Relaxed structures: Cmcm ZrSi(001) on R-3m Ge4As2Te7(0001)

4 cells of ZrSi(001) on 5 of Ge4As2Te7(0001), with [3-10] along [10-10]; the film is strained by +4.2% and −4.6% in the plane and +0.7% along its normal. The learned potential PET-MAD placed the film on the substrate, for up to three pairs of terminations. DFT then relaxed up to 6 Å on each side of the interface, with the rest of the substrate held and the rest of the film rigid, and the same atoms of each slab alone.

The interface (10 As, 20 Ge, 28 Si, 35 Te and 28 Zr atoms), relaxed in r2SCAN+rVV10:
121
Lattice="0 7.1746 0 -10.3557 -3.5873 0 0 0 48" pbc="T T F"
Te -10.354 -3.586 6.787
Te -8.283 0.001 6.787
Te -4.141 0.001 6.787
Te -6.212 3.588 6.787
Te -2.07 3.588 6.787
As -6.213 -1.196 8.323
As -8.284 2.392 8.323
As -4.141 2.392 8.323
As 0.001 2.392 8.323
As -2.07 5.979 8.323
Te -8.28 -2.39 10.159
Te -10.351 1.198 10.159
Te -6.209 1.198 10.159
Te -2.067 1.198 10.159
Te -4.138 4.785 10.159
Ge -8.285 0 11.824
Ge -4.142 0 11.824
Ge 0 0 11.824
Ge -6.213 3.587 11.824
Ge -2.071 3.587 11.824
Te -6.213 -1.196 13.619
Te -8.285 2.392 13.619
Te -4.142 2.392 13.619
Te 0 2.392 13.619
Te -2.071 5.979 13.619
Ge -8.285 -2.391 15.332
Ge -6.213 1.196 15.332
Ge -2.071 1.196 15.332
Ge -4.142 4.783 15.332
Ge 0 4.783 15.332
Te -8.285 0 17.093
Te -4.142 0 17.093
Te 0 0 17.093
Te -6.213 3.587 17.093
Te -2.071 3.587 17.093
Ge -6.213 -1.196 18.853
Ge -8.285 2.392 18.853
Ge -4.142 2.392 18.853
Ge 0 2.392 18.853
Ge -2.071 5.979 18.853
Te -8.285 -2.391 20.566
Te -6.213 1.196 20.566
Te -2.071 1.196 20.566
Te -4.142 4.783 20.566
Te 0 4.783 20.566
Ge -8.285 0 22.362
Ge -4.142 0 22.362
Ge 0 0 22.362
Ge -6.213 3.587 22.362
Ge -2.071 3.587 22.362
Te -6.252 -1.219 24.019
Te -4.227 2.358 23.954
Te -2.109 5.942 23.993
Te -8.331 2.435 24.101
Te -0.015 2.397 24.082
As -8.1 -2.237 25.725
As -10.151 1.217 25.847
As -3.845 4.832 25.786
As -2.072 1.105 25.945
As -5.875 1.418 25.877
Te -2.15 3.442 27.31
Te -8.287 0.118 27.489
Te -6.132 3.455 27.545
Te -10.337 -3.243 27.659
Te -3.809 -0.415 27.855
Zr -4.073 4.128 29.744
Zr -6.671 1.436 29.802
Zr -9.285 -1.306 29.876
Si -6.372 -1.318 29.894
Si -3.783 1.429 29.915
Si -8.901 3.108 29.933
Si -1.16 4.086 29.938
Zr -1.575 -0.398 29.953
Si -10.117 -3.045 31.767
Zr -4.564 -0.428 31.803
Si -7.523 -0.322 31.752
Zr -9.724 1.343 31.825
Zr -1.959 2.24 31.795
Si -4.954 2.393 31.761
Zr -7.14 4.056 31.812
Si -2.384 5.012 31.788
Si -6.352 -1.335 33.685
Zr -9.321 -1.244 33.666
Zr -1.56 -0.351 33.675
Si -3.768 1.357 33.681
Zr -6.734 1.453 33.667
Si -8.941 3.144 33.69
Si -1.178 4.039 33.692
Zr -4.155 4.14 33.684
Si -10.125 -3.038 35.572
Zr -4.546 -0.439 35.57
Si -7.536 -0.348 35.572
Zr -9.724 1.354 35.57
Si -4.947 2.343 35.572
Zr -1.957 2.251 35.57
Zr -7.135 4.045 35.57
Si -2.358 5.034 35.572
Si -6.35 -1.345 37.441
Zr -9.341 -1.238 37.437
Zr -1.574 -0.341 37.437
Si -3.761 1.345 37.441
Zr -6.752 1.452 37.437
Si -8.939 3.139 37.441
Si -1.172 4.036 37.441
Zr -4.163 4.143 37.437
Si -10.111 -3.033 39.315
Zr -4.552 -0.446 39.343
Si -7.522 -0.343 39.315
Zr -9.73 1.348 39.343
Zr -1.963 2.245 39.343
Si -4.934 2.348 39.315
Zr -7.141 4.038 39.343
Si -2.345 5.038 39.315
Zr -9.324 -1.233 41.089
Zr -1.557 -0.336 41.089
Zr -6.735 1.458 41.089
Zr -4.146 4.148 41.089
Si -6.472 -1.263 41.264
Si -3.883 1.427 41.264
Si -9.061 3.221 41.264
Si -1.294 4.118 41.264

The strained slab of Cmcm ZrSi(001) alone (28 Si and 28 Zr atoms), relaxed in r2SCAN+rVV10:
56
Lattice="0 7.1746 0 -10.3557 -3.5873 0 0 0 25.6" pbc="T T F"
Si -6.48 -1.28 7.075
Si -3.891 1.411 7.075
Si -9.069 3.204 7.075
Si -1.302 4.101 7.075
Zr -9.351 -1.248 7.271
Zr -1.584 -0.351 7.271
Zr -6.762 1.443 7.271
Zr -4.173 4.133 7.271
Si -10.154 -3.03 9.035
Zr -4.6 -0.446 9.002
Si -7.565 -0.339 9.035
Zr -9.777 1.348 9.002
Zr -2.011 2.245 9.002
Si -4.976 2.351 9.035
Zr -7.189 4.039 9.002
Si -2.387 5.042 9.035
Si -6.386 -1.353 10.912
Zr -9.362 -1.243 10.915
Zr -1.595 -0.346 10.915
Si -3.797 1.337 10.912
Zr -6.773 1.448 10.915
Si -8.975 3.131 10.912
Si -1.208 4.028 10.912
Zr -4.184 4.138 10.915
Si -10.168 -3.04 12.801
Zr -4.589 -0.441 12.8
Si -7.579 -0.349 12.801
Zr -9.767 1.353 12.8
Zr -2 2.249 12.8
Si -4.99 2.341 12.801
Zr -7.178 4.043 12.8
Si -2.401 5.032 12.801
Si -6.392 -1.347 14.671
Zr -9.383 -1.24 14.667
Zr -1.617 -0.343 14.667
Si -3.803 1.343 14.671
Zr -6.795 1.451 14.667
Si -8.981 3.137 14.671
Si -1.214 4.034 14.671
Zr -4.206 4.141 14.667
Si -10.154 -3.035 16.545
Si -7.565 -0.345 16.545
Si -4.976 2.346 16.545
Si -2.387 5.036 16.545
Zr -4.594 -0.448 16.573
Zr -9.772 1.346 16.573
Zr -2.005 2.243 16.573
Zr -7.183 4.037 16.573
Zr -9.366 -1.235 18.319
Zr -1.599 -0.338 18.319
Zr -6.777 1.456 18.319
Zr -4.188 4.146 18.319
Si -6.514 -1.265 18.494
Si -3.925 1.425 18.494
Si -9.103 3.219 18.494
Si -1.336 4.116 18.494
